Relaxed point defects in Ba5Nb2O11 (C2/c)

Each is one defect in a periodic cell, named by the atoms that it adds and removes. Nearby atoms may have rearranged, and its site needn't be the most stable one. Unless it was free, the lattice is the bulk crystal's, which may come from another functional.

One O vacancy (Ba30Nb12O65, charge -1, atomic moments summing to 0.7 μB), loosely relaxed in r2SCAN:
107
Lattice="0 -10.4596 0 9.1152 -5.2298 0.0353 -0.5284 0 18.3632" pbc="T T T"
O 4.612 -5.752 0.043
O 8.279 -10.747 0.077
Ba 6.029 -8.513 0.383
Ba 2.967 -3.714 0.363
Ba 8.895 -13.563 0.504
O 7.907 -7.814 1.931
O 4.882 -13.22 2.001
O 1.828 -7.97 2.068
O 0.17 -10.469 2.202
O 6.005 -10.549 2.21
Ba 6.064 -5.246 2.165
O 1.599 -2.483 2.321
O 4.639 -7.694 2.431
O 2.836 -5.243 2.442
Ba 2.998 -10.441 2.5
O 7.68 -12.877 2.593
Ba 9.026 -10.407 2.639
Nb 0.014 -1.687 3.07
Nb 5.989 -12.199 3.176
Nb 3.021 -6.971 3.165
O 7.633 -6.284 4.423
O 4.513 -11.561 4.49
Ba -0.091 -8.775 4.596
Ba 5.926 -8.699 4.632
O 1.458 -6.408 4.565
Ba 2.938 -3.506 4.595
O -0.016 -3.286 4.586
O 6.067 -13.707 4.72
O 3.03 -8.544 4.69
O 1.209 -0.907 4.691
O 7.163 -11.226 4.775
O 4.188 -6.148 4.765
Nb 8.899 -6.96 6.044
Nb 5.876 -12.162 6.118
Nb 2.812 -6.991 6.101
Ba -0.157 -5.223 6.608
Ba 5.874 -5.223 6.602
Ba 2.827 -10.484 6.659
O 4.385 -13.065 6.95
O 7.364 -7.796 6.856
O 2.625 -5.268 6.937
O 8.693 -5.252 6.903
O 5.557 -10.477 7.008
O 1.344 -7.859 7.022
O 1.11 -2.467 7.176
O 7.253 -12.786 7.293
O 4.175 -7.667 7.292
Ba 5.945 -8.702 8.806
Ba 2.782 -3.533 8.812
Ba 8.831 -14.025 8.862
O 3.16 -11.111 9.236
O 1.948 -10.225 9.199
O 8.342 -9.844 9.184
O 0.453 -5.475 9.194
O 6.544 -5.515 9.21
O 5.281 -4.698 9.2
Ba 2.645 -6.973 9.504
Ba 5.667 -12.233 9.554
Ba 8.826 -6.928 9.563
O 4.317 -8.091 11.105
O 1.306 -2.749 11.229
O 7.346 -13.299 11.29
O 5.992 -10.449 11.378
O 1.1 -7.84 11.438
O 7.168 -7.811 11.427
O 2.911 -5.189 11.361
O 4.192 -13.044 11.514
O -0.196 -10.453 11.584
Ba 2.638 -10.5 11.744
Ba 8.747 -10.465 11.732
Ba 5.773 -5.24 11.77
Nb 5.702 -8.773 12.243
Nb 2.717 -3.528 12.287
Nb -0.326 -8.699 12.363
O 4.379 -9.609 13.602
O 1.241 -4.292 13.61
O 5.501 -7.189 13.689
Ba 8.711 -7.092 13.653
Ba 2.695 -6.915 13.681
O 8.494 -12.396 13.782
Ba 5.644 -12.218 13.785
O 7.072 -9.337 13.811
O 3.933 -4.274 13.836
O 2.548 -1.968 13.76
O 7.438 -14.869 13.899
O 1.041 -9.267 13.935
Nb 5.609 -8.629 15.189
Nb 2.467 -3.565 15.217
Nb 8.58 -13.974 15.306
Ba 2.7 -10.536 15.709
Ba 8.505 -10.4 15.861
O 5.57 -10.372 15.995
O 3.983 -7.962 15.955
O 2.215 -5.281 15.998
O 0.978 -2.65 16.017
O 7.316 -12.959 16.28
O 6.9 -7.774 16.307
Ba 5.385 -5.272 16.271
O 3.91 -2.862 16.276
O 0.468 -9.524 16.701
Ba 2.295 -7.248 17.86
Ba 5.328 -11.974 18.016
Ba -0.344 -1.368 18
O 2.598 -11.333 18.319
O 3.356 -10.042 18.3
O 6.888 -5.014 18.273
O 0.134 -5.555 18.361

One interstitial Ba atom (Ba31Nb12O66, charge +2), loosely relaxed in r2SCAN:
109
Lattice="0 -10.4596 0 9.1152 -5.2298 0.0353 -0.5284 0 18.3632" pbc="T T T"
O 2.384 -11.074 0.036
O 0.484 -4.771 0.031
O 3.87 -11.094 0.057
O 6.745 -4.739 0.071
Ba 7.023 -9.617 0.314
Ba 5.414 -6.957 0.259
Ba 9.025 -14.018 0.544
Ba 2.967 -3.298 0.451
O 7.565 -7.516 1.826
O 3.461 -5.588 1.864
O 1.531 -7.653 2.119
O 0.225 -10.574 2.244
O 4.394 -8.209 2.247
O 4.594 -12.999 2.341
O 1.281 -2.846 2.307
O 7.467 -13.128 2.419
O 6.289 -10.488 2.498
Ba 3.002 -10.522 2.59
Ba 0.034 -5.376 2.766
Ba 6.016 -4.99 2.829
Nb 3.109 -7.059 3.063
Nb 8.977 -7.038 3.09
Nb 6.028 -12.169 3.305
O 1.775 -6.025 4.437
O 4.385 -6.366 4.542
O 7.702 -6.109 4.502
Ba -0.038 -8.786 4.603
O 2.777 -8.528 4.592
O 8.754 -8.534 4.553
O 1.262 -1.139 4.622
O 4.691 -11.326 4.663
Ba 5.915 -8.747 4.714
Ba 2.904 -3.402 4.734
O 5.823 -13.768 4.791
O 7.411 -11.663 4.836
Nb 2.824 -6.948 6.023
Nb 8.927 -6.943 6.057
Nb 5.889 -12.233 6.238
Ba 2.87 -10.426 6.668
Ba 8.903 -10.39 6.691
Ba 5.878 -5.289 6.698
O 2.952 -5.24 6.85
O 7.381 -7.688 6.914
O 1.25 -7.604 6.862
O -0.146 -0.043 6.939
O 6.029 -10.512 7.05
O 4.254 -12.8 7.061
O 4.163 -7.842 7.065
O 1.116 -2.656 7.057
O 7.041 -13.194 7.405
Ba -0.147 -8.677 8.826
Ba 2.78 -3.591 8.807
Ba 5.855 -8.669 8.858
O 3.599 -10.412 9.234
O 8.336 -9.855 9.215
O 2.238 -9.79 9.185
O 6.326 -5.822 9.233
O 0.453 -5.499 9.169
O 5.009 -5.105 9.19
Ba 8.743 -6.953 9.527
Ba 5.694 -12.082 9.613
Ba 2.774 -6.995 9.567
O 1.382 -2.585 11.124
O 7.493 -13.019 11.162
O -0.237 -10.328 11.306
O 4.356 -7.866 11.434
O 2.715 -5.139 11.371
O 4.234 -2.672 11.42
O 1.181 -7.834 11.484
O 7.221 -7.826 11.543
O 5.856 -10.379 11.584
Ba -0.333 -5.243 11.676
Ba 5.67 -5.242 11.726
Ba 2.677 -10.378 11.754
Nb 2.685 -3.444 12.232
Nb 8.747 -13.913 12.285
Nb 5.775 -8.687 12.432
O 7.283 -14.616 13.592
O 1.214 -4.199 13.621
Ba -0.338 -1.687 13.631
Ba 2.637 -6.934 13.66
O 2.55 -1.913 13.706
Ba 5.582 -12.173 13.796
O 0.892 -9.522 13.81
O -0.333 -7.166 13.824
O 3.917 -4.243 13.769
O 4.309 -9.497 13.872
O 7.019 -9.275 14.009
O 5.544 -7.134 13.961
Nb 8.629 -14.026 15.228
Nb 2.473 -3.478 15.162
Nb 5.445 -8.65 15.401
Ba 8.562 -10.437 15.632
Ba 5.605 -5.085 15.626
Ba 2.586 -10.485 15.866
O 8.302 -5.331 15.899
O 7.117 -13.142 16.028
O 2.432 -5.197 16.008
O 0.952 -2.721 16.05
O 3.888 -2.605 16.083
O 5.665 -10.378 16.241
O 3.9 -7.978 16.332
O 0.845 -8.368 16.476
O 6.616 -7.789 16.714
Ba 5.503 -12.533 17.912
Ba 1.826 -6.658 17.919
Ba -0.449 -1.604 17.868
O 4.766 -4.517 18.171
O 8.366 -11.324 18.3

One interstitial Nb atom (Ba30Nb13O66, charge +3), loosely relaxed in r2SCAN:
109
Lattice="0 -10.4596 0 9.1152 -5.2298 0.0353 -0.5284 0 18.3632" pbc="T T T"
O 2.285 -10.619 0.02
O 0.835 -4.907 0.034
O 8.598 -10.739 0.129
O 3.786 -10.641 0.127
O 4.521 -6.374 0.23
Ba 3.072 -2.601 0.317
Ba 9.099 -13.828 0.428
Nb 2.843 -5.615 0.423
Ba 6.182 -8.75 0.537
O 2.038 -7.119 1.342
O 7.716 -7.374 1.933
O 4.823 -12.849 2.094
O 3.22 -4.881 2.115
Ba 6.119 -5.006 2.326
O 1.43 -2.45 2.282
O 6.354 -10.37 2.443
O 0.228 -10.266 2.388
O 4.397 -8.142 2.378
O 7.725 -12.883 2.472
Ba 3.01 -10.476 2.741
Ba -0.04 -5.077 2.665
Nb -0.051 -1.547 3.13
Nb 6.154 -12.104 3.231
Nb 3.178 -6.981 3.194
O 1.622 -6.246 4.318
O 4.35 -6.149 4.422
O 2.805 -8.454 4.488
O 7.681 -6.068 4.537
O 5.994 -13.687 4.638
O 4.65 -11.364 4.59
O 8.917 -8.416 4.558
Ba 2.956 -3.354 4.617
Ba 6.015 -8.746 4.721
O 1.279 -0.955 4.746
Ba 8.855 -13.961 4.771
O 7.337 -11.388 4.873
Nb 2.738 -6.968 6.047
Nb 8.918 -6.93 6.108
Nb 5.867 -12.2 6.169
Ba 2.883 -10.504 6.721
O 2.748 -5.227 6.729
Ba 5.87 -5.224 6.653
Ba -0.178 -5.123 6.66
O 4.315 -13.046 6.912
O 7.401 -7.812 6.89
O 1.286 -7.722 6.927
O 4.177 -7.762 6.977
O 8.749 -5.28 7.037
O 5.703 -10.546 7.11
O 1.135 -2.558 7.126
O 7.154 -13.058 7.288
Ba 5.946 -8.698 8.843
Ba 2.761 -3.589 8.824
Ba -0.183 -8.723 8.852
O 3.104 -11.264 9.231
O 1.983 -10.269 9.19
O 8.407 -9.923 9.197
O 6.144 -5.949 9.198
O 0.524 -5.558 9.171
O 4.979 -5.002 9.182
Ba 5.657 -12.256 9.601
Ba 2.798 -6.963 9.577
Ba -0.245 -1.747 9.569
O 7.374 -13.393 11.129
O 4.333 -8.233 11.143
O 1.144 -8.062 11.297
O 1.295 -2.906 11.338
O 7.242 -8.078 11.384
O 5.939 -10.601 11.535
O 4.207 -2.838 11.526
O -0.287 -0.117 11.539
O 2.812 -5.351 11.562
Ba 2.653 -10.541 11.722
Ba -0.337 -5.254 11.707
Ba 5.752 -5.285 11.757
Nb -0.346 -8.784 12.245
Nb 5.737 -8.833 12.287
Nb 2.709 -3.624 12.374
O 8.677 -12.431 13.598
O 5.787 -7.25 13.597
Ba 2.591 -7.084 13.633
Ba 5.716 -12.284 13.727
O 4.307 -9.553 13.73
O 7.359 -14.733 13.799
O 0.95 -9.487 13.825
Ba 8.613 -7.02 13.753
O 2.601 -2.091 13.775
O 1.346 -4.45 13.927
O 6.972 -9.56 13.983
O 3.943 -4.382 14.047
Nb 8.636 -13.892 15.209
Nb 5.581 -8.655 15.228
Nb 2.588 -3.596 15.343
Ba 2.566 -10.764 15.491
O 4.173 -7.444 15.715
Ba -0.447 -5.237 15.789
O 7.212 -12.861 15.976
O 0.903 -7.605 16.041
Ba 5.63 -5.191 16.086
O 1.107 -2.577 16.077
O 3.967 -2.572 16.211
O -0.443 -10.193 16.283
O 6.943 -7.84 16.334
O 5.109 -10.034 16.457
O 2.494 -4.861 16.914
Ba 2.75 -8.345 17.494
Ba 5.751 -12.181 17.974
Ba 8.574 -6.856 17.969
O 6.279 -4.254 18.384

One interstitial Nb atom (Ba30Nb13O66, charge +5), loosely relaxed in r2SCAN:
109
Lattice="0 -10.4596 0 9.1152 -5.2298 0.0353 -0.5284 0 18.3632" pbc="T T T"
O 0.537 -5.255 0.004
Ba 0.797 -9.235 0.091
O 7.027 -14.307 0.236
O 8.861 -11.671 0.232
Ba 5.932 -8.808 0.43
Ba 3.046 -3.453 0.535
Nb 7.392 -12.585 1.128
O 5.405 -13.013 1.79
O 6.691 -10.897 1.881
O 7.817 -7.907 2.017
O 1.851 -7.793 1.963
O 0.024 -0.134 2.148
O 3.193 -5.235 2.284
O 4.699 -7.697 2.375
O 1.551 -2.573 2.439
Ba 2.775 -10.408 2.63
Ba 6.038 -5.258 2.633
O 8.016 -13.106 2.726
Ba 0.164 -5.092 2.722
Nb 3.087 -6.968 3.14
Nb -0.081 -1.762 3.134
Nb 5.923 -12.102 3.483
O 4.459 -11.359 4.345
O 7.623 -6.264 4.52
O 1.63 -6.211 4.514
O 5.918 -13.662 4.607
O 2.969 -8.505 4.572
O 7.186 -11.278 4.689
O 4.314 -6.147 4.74
O -0.079 -3.287 4.653
O 1.181 -0.891 4.707
Ba 0.055 -8.838 4.832
Ba 5.923 -8.539 4.828
Ba 2.79 -3.546 4.815
Nb 8.928 -6.957 6.147
Nb 2.866 -6.927 6.096
Nb 5.918 -12.205 6.285
Ba 2.862 -10.405 6.711
Ba -0.162 -5.179 6.722
Ba 5.903 -5.284 6.783
O 4.355 -12.995 6.909
O 5.738 -10.486 6.935
O 1.377 -7.821 6.904
O 7.424 -7.802 6.985
O 2.691 -5.267 7
O 8.745 -5.275 7.046
O 4.258 -7.775 7.083
O 1.191 -2.514 7.153
O 7.262 -12.991 7.261
Ba 5.778 -8.783 8.95
Ba -0.07 -8.688 8.908
Ba 2.812 -3.477 8.899
O 3.57 -10.684 9.217
O 8.036 -10.241 9.194
O 2.317 -9.862 9.188
O 0.192 -5.82 9.192
O 4.986 -4.908 9.2
O 5.951 -6.047 9.273
Ba 8.658 -7.001 9.595
Ba 2.82 -6.926 9.576
Ba 5.768 -12.167 9.662
O 1.152 -3.001 11.08
O 7.243 -13.378 11.25
O -0.159 -10.45 11.357
O 4.206 -8.073 11.442
O 1.034 -7.837 11.373
O 4.015 -2.591 11.367
O 5.886 -10.443 11.549
O 7.091 -7.826 11.504
O 2.751 -5.248 11.464
Ba 2.663 -10.459 11.729
Ba 8.753 -10.492 11.74
Ba 5.629 -5.263 11.769
Nb 2.603 -3.5 12.248
Nb 8.738 -13.998 12.28
Nb 5.703 -8.76 12.417
Ba 5.617 -12.258 13.582
Ba 2.585 -7.01 13.617
O 2.095 -2.031 13.561
O 7.356 -14.854 13.723
O 8.488 -12.414 13.712
Ba 8.582 -6.929 13.718
O 0.891 -9.362 13.795
O 1.287 -4.53 13.83
O 3.906 -4.16 13.775
O 4.376 -9.656 13.885
O 5.446 -7.148 13.867
O 7.022 -9.241 13.997
Nb 8.492 -13.898 15.205
Nb 2.39 -3.519 15.155
Nb 5.5 -8.61 15.347
O 3.69 -12.594 15.551
Ba 2.386 -10.347 15.604
Ba 8.499 -10.557 15.722
Ba 5.573 -5.143 15.672
O 6.926 -13.104 15.956
O 3.839 -8.084 16.147
O 8.612 -15.558 16.217
O 0.743 -7.761 16.218
O 0.865 -2.92 16.152
O 5.95 -10.134 16.461
O 2.968 -4.788 16.486
O 6.52 -7.469 16.558
Ba 4.944 -12.134 17.376
Ba 8.531 -7.158 17.939
Ba 2.491 -6.805 17.878
O 2.147 -11.252 18.343
O 5.252 -4.491 18.286
O 2.975 -10.005 18.367

One interstitial Nb atom (Ba30Nb13O66, charge -1), loosely relaxed in r2SCAN:
109
Lattice="0 -10.4596 0 9.1152 -5.2298 0.0353 -0.5284 0 18.3632" pbc="T T T"
O 3.314 -9.671 0.014
Ba 2.879 -3.326 0.236
Ba 0.408 -9.009 0.33
Ba 5.978 -8.505 0.524
O 7.442 -5.306 0.473
Nb 6.156 -3.945 0.896
O 4.755 -12.845 1.501
O 7.591 -12.951 1.591
O 1.49 -7.502 2.043
O 6.148 -10.603 2.213
O 7.772 -7.771 2.289
O 4.399 -7.937 2.422
O 1.544 -2.753 2.415
Ba 3.217 -10.563 2.547
O 0.447 -10.548 2.513
Ba 8.929 -10.499 2.505
O 3.234 -5.296 2.465
Nb 6.123 -12.529 2.969
Ba 6.013 -5.852 3.118
Nb 2.865 -6.989 3.205
Nb 0.149 -1.795 3.254
O 4.683 -11.632 4.439
O 5.943 -13.941 4.452
O 7.423 -11.741 4.559
Ba 6.031 -9.066 4.586
O 2.779 -8.63 4.637
O 1.609 -6.207 4.617
Ba -0.061 -8.844 4.71
O 8.858 -8.66 4.747
O 7.909 -6.127 4.722
Ba 2.918 -3.669 4.667
O 4.29 -6.425 4.887
O 1.411 -1.391 4.868
Nb 5.905 -12.33 5.948
Nb 8.925 -7.162 6.225
Nb 2.884 -7.129 6.168
Ba -0.147 -5.423 6.629
Ba 2.869 -10.569 6.653
Ba 5.938 -5.296 6.749
O 5.933 -10.641 6.839
O 4.379 -2.638 6.847
O 1.255 -7.856 6.909
O 7.23 -13.266 7.011
O 7.269 -7.725 7.014
O 2.84 -5.472 7.131
O -0.017 -0.246 7.091
O 4.081 -8.069 7.302
O 0.974 -2.925 7.357
Ba 5.905 -8.912 8.839
Ba -0.207 -8.773 8.823
Ba 2.914 -3.533 8.844
O 3.49 -10.892 9.198
O 8.05 -10.443 9.176
O 2.234 -10.06 9.179
O 0.255 -5.913 9.214
O 5.343 -4.607 9.208
O 6.637 -5.354 9.272
Ba 5.795 -12.255 9.536
Ba 2.687 -7.016 9.572
Ba 8.775 -6.919 9.614
O 4.634 -7.733 11.014
O 1.497 -2.604 11.052
O 7.521 -13.077 11.214
O 5.731 -10.381 11.432
O 2.782 -5.149 11.389
O -0.237 -10.4 11.482
O 1.292 -7.971 11.5
O 7.393 -8.006 11.47
O 4.308 -2.703 11.495
Ba 2.701 -10.438 11.734
Ba 8.748 -10.432 11.738
Ba 5.721 -5.139 11.785
Nb -0.295 -8.673 12.311
Nb 5.757 -8.663 12.264
Nb 2.705 -3.446 12.263
O 4.201 -9.146 13.581
O 1.222 -4.069 13.59
O 7.319 -14.543 13.73
O -0.315 -7.062 13.702
O 5.747 -7.027 13.696
O 2.694 -1.838 13.687
Ba 5.648 -12.094 13.764
O 6.939 -9.428 13.847
Ba 8.64 -6.851 13.826
Ba 2.568 -6.83 13.817
O 0.88 -9.456 13.906
O 3.93 -4.233 13.875
Nb 5.511 -8.47 15.186
Nb 2.558 -3.341 15.195
Nb 8.586 -13.831 15.283
Ba 8.653 -10.329 15.733
Ba 2.535 -10.358 15.779
O 5.244 -10.202 15.903
O 7.125 -12.827 16.003
Ba 5.586 -5.038 15.986
O 1.026 -2.447 15.957
O 4.081 -7.577 16.1
O 2.275 -5.018 16.054
O 8.443 -15.47 16.233
O 6.917 -7.738 16.23
O 0.866 -7.783 16.269
O 3.896 -2.525 16.252
Ba 5.687 -11.65 17.882
Ba 8.567 -7.116 18.022
Ba 2.446 -6.751 18.015
O 1.914 -10.901 18.328
O 7.728 -9.89 18.26
O 4.241 -4.988 18.332
O 0.104 -4.663 18.315

One interstitial Nb atom (Ba30Nb13O66, charge -3), loosely relaxed in r2SCAN:
109
Lattice="0 -10.4596 0 9.1152 -5.2298 0.0353 -0.5284 0 18.3632" pbc="T T T"
O 3.504 -8.807 0.049
O 2.158 -11.224 0.063
O 7.116 -4.754 0.066
O 0.602 -4.105 0.145
Ba 7.177 -9.625 0.202
Ba 0.222 -8.964 0.394
Nb 4.67 -7.415 0.392
Ba 2.92 -3.209 0.4
O 5.862 -10.553 2.205
O 4.809 -2.805 2.22
Ba 3.023 -10.393 2.334
O 7.897 -7.969 2.256
O 1.673 -7.862 2.282
O 4.902 -7.485 2.335
O 2.774 -5.166 2.348
O 7.628 -12.941 2.442
Ba 6.288 -5.095 2.513
O -0.045 -0.042 2.464
O 1.716 -2.344 2.602
Ba 0.061 -5.27 2.657
Nb 3.089 -6.872 3.073
Nb 6.045 -12.177 3.172
Nb 0.047 -1.776 3.248
O 3.223 -8.464 4.542
O 1.558 -6.313 4.549
O 4.582 -11.592 4.566
Ba -0.028 -8.698 4.569
Ba 6.035 -8.686 4.639
O 4.236 -6 4.649
Ba 3.037 -3.478 4.612
O 6.192 -13.742 4.732
O 7.276 -11.267 4.688
O 7.602 -6.357 4.68
O 0.121 -3.28 4.736
O 1.141 -0.773 4.887
Nb 2.9 -6.95 6.018
Nb 5.973 -12.212 6.11
Nb 8.936 -6.911 6.213
Ba 2.98 -10.434 6.594
Ba -0.15 -5.183 6.642
Ba 5.899 -5.251 6.688
O 1.493 -7.959 6.847
O 5.73 -10.487 6.907
O 4.537 -13.109 7.021
O 7.53 -7.966 7.027
O 2.666 -5.301 6.975
O 4.355 -7.631 7.071
O 7.394 -12.814 7.235
O 8.587 -5.322 7.222
O 1.235 -2.347 7.307
Ba -0.029 -8.658 8.822
Ba 2.873 -3.486 8.839
Ba 5.765 -8.817 8.856
O 2.581 -9.705 9.135
O 3.59 -10.811 9.174
O 8.135 -10.192 9.204
O 0.354 -5.67 9.175
O 5.024 -5.028 9.213
O 6.144 -6.023 9.255
Ba 2.838 -6.904 9.534
Ba 5.792 -12.198 9.566
Ba 8.664 -7.072 9.575
O 1.525 -2.498 11.039
O 7.586 -13.027 11.093
O -0.257 -10.358 11.15
O 4.431 -7.845 11.314
O 5.65 -10.426 11.445
O 1.282 -7.974 11.405
O 2.601 -5.168 11.38
O 4.312 -2.844 11.418
O 7.318 -8.053 11.538
Ba 8.757 -10.524 11.744
Ba 2.702 -10.427 11.723
Ba 5.634 -5.288 11.798
Nb -0.303 -8.751 12.194
Nb 2.669 -3.468 12.25
Nb 5.751 -8.752 12.383
O 7.31 -14.662 13.488
O 1.108 -4.013 13.527
O 0.848 -9.624 13.728
O -0.298 -7.182 13.658
O 2.776 -1.941 13.688
Ba 5.525 -12.228 13.769
O 4.203 -9.358 13.793
O 5.779 -7.206 13.819
Ba 2.576 -6.995 13.824
Ba 8.65 -6.945 13.839
O 3.841 -4.393 13.794
O 6.837 -9.725 13.858
Nb 8.546 -14.011 15.149
Nb 2.449 -3.452 15.177
Nb 5.462 -8.762 15.337
Ba 8.475 -10.522 15.675
O 6.989 -13.143 15.783
O 2.057 -5.184 15.852
O 1.054 -2.443 15.932
Ba 5.512 -5.273 15.986
O 8.352 -5.246 15.959
Ba 2.472 -10.385 16.196
O 7.076 -8.169 16.161
O 0.842 -8.068 16.163
O 4.193 -7.665 16.214
O 5.312 -10.415 16.285
O 3.893 -2.878 16.266
Ba 8.439 -6.898 18.014
Ba 5.683 -12.825 18.072
Ba 1.357 -6.316 18.057
O 7.904 -11.779 18.196
O 3.943 -5.631 18.234

One interstitial O atom (Ba30Nb12O67, charge +2), loosely relaxed in r2SCAN:
109
Lattice="0 -10.4596 0 9.1152 -5.2298 0.0353 -0.5284 0 18.3632" pbc="T T T"
O 6.863 -5.009 0.043
Ba 6.158 -8.712 0.089
O 0.512 -4.675 0.06
Ba 9.057 -14.039 0.387
Ba 2.885 -3.593 0.376
O 4.732 -13.102 1.946
O 5.52 -10.527 1.995
O 7.774 -7.757 1.99
O 1.701 -7.927 2.058
O 3.352 -5.6 2.07
O 7.549 -12.72 2.229
O 4.601 -8.203 2.209
O -0.033 -10.475 2.374
O 1.492 -2.562 2.374
Ba 2.865 -10.502 2.537
Ba 6.023 -5.416 2.52
Ba 8.858 -10.364 2.583
O 5.559 -9.233 2.696
Nb -0.075 -1.759 3.14
Nb 5.949 -12.396 3.208
Nb 2.828 -7 3.241
O 1.529 -6.158 4.375
O 6.085 -13.831 4.488
O 4.502 -11.632 4.531
O 7.077 -11.219 4.595
Ba -0.13 -8.813 4.63
O 7.607 -6.276 4.613
O 2.938 -8.518 4.652
O 8.979 -8.517 4.677
O 4.274 -6.29 4.677
Ba 2.813 -3.423 4.719
O 1.219 -0.946 4.71
Ba 5.987 -8.553 5.117
Nb 5.843 -12.064 6.106
Nb -0.16 -1.696 6.107
Nb 2.951 -6.976 6.157
Ba -0.121 -5.235 6.637
Ba 2.789 -10.455 6.72
Ba 5.947 -5.105 6.697
O 1.365 -7.761 6.85
O 4.447 -13.087 6.895
O 2.747 -5.239 6.865
O 7.324 -12.909 6.974
O 8.871 -5.213 6.973
O 5.683 -10.47 7.083
O 7.492 -7.737 7.105
O 1.249 -2.521 7.111
O 4.257 -7.717 7.289
Ba -0.209 -8.646 8.831
Ba 2.839 -3.538 8.885
Ba 6.024 -8.717 8.993
O 3.194 -11.091 9.228
O 2.055 -10.106 9.216
O 8.318 -10.055 9.172
O 0.479 -5.61 9.177
O 6.618 -5.323 9.22
O 5.268 -4.656 9.203
Ba 5.709 -12.232 9.618
Ba 2.708 -6.962 9.649
Ba -0.207 -1.621 9.571
O 7.537 -13.073 11.198
O 4.502 -7.879 11.151
O 1.408 -2.729 11.215
O 5.864 -10.375 11.368
O 7.329 -7.896 11.439
O -0.176 -10.393 11.476
O 1.255 -7.89 11.516
O 2.915 -5.177 11.471
O 4.279 -2.66 11.554
Ba -0.315 -5.223 11.743
Ba 2.699 -10.462 11.793
Ba 5.752 -5.209 11.772
Nb -0.305 -8.696 12.32
Nb 5.809 -8.697 12.3
Nb 2.734 -3.485 12.36
O 4.337 -9.454 13.645
O 7.371 -14.658 13.683
O 5.715 -7.151 13.734
O 1.329 -4.283 13.704
Ba 5.716 -12.186 13.78
O 7.041 -9.51 13.826
O -0.396 -7.134 13.794
Ba 2.644 -6.939 13.794
O 2.653 -1.939 13.81
Ba -0.389 -1.722 13.79
O 0.978 -9.41 13.907
O 4.015 -4.227 13.963
Nb 5.587 -8.746 15.174
Nb 8.64 -13.912 15.287
Nb 2.584 -3.515 15.298
Ba 2.556 -10.497 15.823
Ba 5.683 -5.261 15.803
Ba -0.432 -5.198 15.801
O 4.106 -7.885 16.042
O 1.015 -2.673 16.037
O 7.049 -13.17 16.087
O 5.464 -10.404 16.124
O 8.539 -5.176 16.092
O 6.982 -7.931 16.23
O 2.424 -5.177 16.221
O 0.75 -7.838 16.45
O 3.805 -2.684 16.518
Ba -0.47 -1.715 17.932
Ba 5.632 -12.214 17.99
Ba 2.613 -7.064 18.01
O 1.646 -10.695 18.339
O 5.153 -5.926 18.329
O 7.758 -10.56 18.375
O 2.892 -9.863 18.355

One interstitial O atom (Ba30Nb12O67, charge -2), loosely relaxed in r2SCAN:
109
Lattice="0 -10.4596 0 9.1152 -5.2298 0.0353 -0.5284 0 18.3632" pbc="T T T"
O 5.102 -5.535 0.045
O 5.886 -4.267 0.063
Ba 3.19 -3.596 0.452
Ba 8.969 -14.423 0.559
Ba 6.22 -8.419 0.572
O 7.887 -6.32 1.273
O 5.865 -10.605 2.029
O 1.629 -7.763 1.981
O 7.452 -12.969 2.122
O 1.279 -2.541 2.196
O 4.492 -7.692 2.335
O 4.523 -13.081 2.37
O 2.956 -5.262 2.407
Ba 2.946 -10.54 2.591
Ba 0.015 -5.207 2.551
O 0.335 -10.255 2.712
O 7.581 -8.385 2.694
Ba 5.838 -5.149 2.654
Nb 8.844 -6.893 2.971
Nb 6.046 -12.133 3.115
Nb 2.908 -7.033 3.164
O 7.661 -6.282 4.536
O 4.622 -11.407 4.59
O 7.284 -11.368 4.576
O 2.989 -8.52 4.629
O 1.511 -6.316 4.598
Ba 2.871 -3.457 4.568
O 6.066 -13.748 4.668
Ba -0.129 -8.726 4.713
Ba 5.977 -8.718 4.685
O 4.237 -6.147 4.772
O 0.08 -3.389 4.786
O 1.364 -1.096 4.789
Nb -0.044 -1.817 6.012
Nb 5.854 -12.213 6.059
Nb 2.871 -6.909 6.115
Ba 6.046 -5.293 6.632
Ba 8.895 -10.502 6.688
Ba 2.861 -10.418 6.659
O 8.847 -5.27 6.919
O 4.398 -13.033 6.952
O 5.824 -10.508 6.967
O 1.436 -7.883 6.978
O 7.474 -7.793 6.989
O 2.608 -5.268 7.04
O 7.321 -12.91 7.117
O 4.256 -7.638 7.252
O 1.186 -2.45 7.366
Ba -0.249 -8.789 8.788
Ba 5.918 -8.745 8.823
Ba 2.95 -3.511 8.846
O 5.493 -4.528 9.147
O 3.512 -10.741 9.229
O 8.114 -10.243 9.238
O 2.211 -9.981 9.219
O 0.243 -5.85 9.236
O 6.641 -5.482 9.238
Ba 5.832 -12.147 9.539
Ba 2.628 -7.051 9.547
Ba 8.809 -6.94 9.513
O 1.403 -2.788 11.085
O 4.438 -7.957 11.153
O 7.476 -13.204 11.252
O 3.016 -5.185 11.324
O -0.088 -10.429 11.47
O 5.922 -10.441 11.505
O 7.284 -7.897 11.467
O 4.267 -2.643 11.463
O 1.232 -7.874 11.589
Ba 2.721 -10.482 11.75
Ba 5.746 -5.209 11.726
Ba 8.736 -10.494 11.784
Nb 2.726 -3.515 12.244
Nb -0.307 -8.74 12.347
Nb 5.756 -8.717 12.313
O 1.409 -4.426 13.545
O 7.392 -14.816 13.708
O 4.343 -9.516 13.668
O 5.593 -7.157 13.748
Ba 2.691 -6.955 13.744
O 2.597 -1.967 13.673
O 8.603 -12.419 13.833
Ba 5.67 -12.198 13.768
Ba 8.644 -6.933 13.752
O 7.065 -9.376 13.908
O 4.061 -4.188 13.89
O 0.946 -9.427 13.981
Nb 2.591 -3.52 15.191
Nb 8.561 -14.005 15.344
Nb 5.578 -8.699 15.274
O 0.892 -2.808 15.703
Ba 2.6 -10.476 15.816
Ba -0.419 -5.283 15.751
Ba 5.589 -5.252 15.938
O 6.944 -13.218 16.039
O 3.964 -7.961 16.011
O 5.546 -10.408 16.097
O 2.487 -5.19 16.089
O 8.464 -5.213 16.252
O 6.802 -7.741 16.356
O 3.704 -2.521 16.365
O 0.636 -7.851 16.462
Ba -0.225 -2.134 17.849
Ba 5.612 -12.095 18.017
Ba 2.466 -7.085 18.033
O 1.809 -10.92 18.341
O 7.903 -10.108 18.314
O 0.291 -4.868 18.299
O 2.921 -9.902 18.351
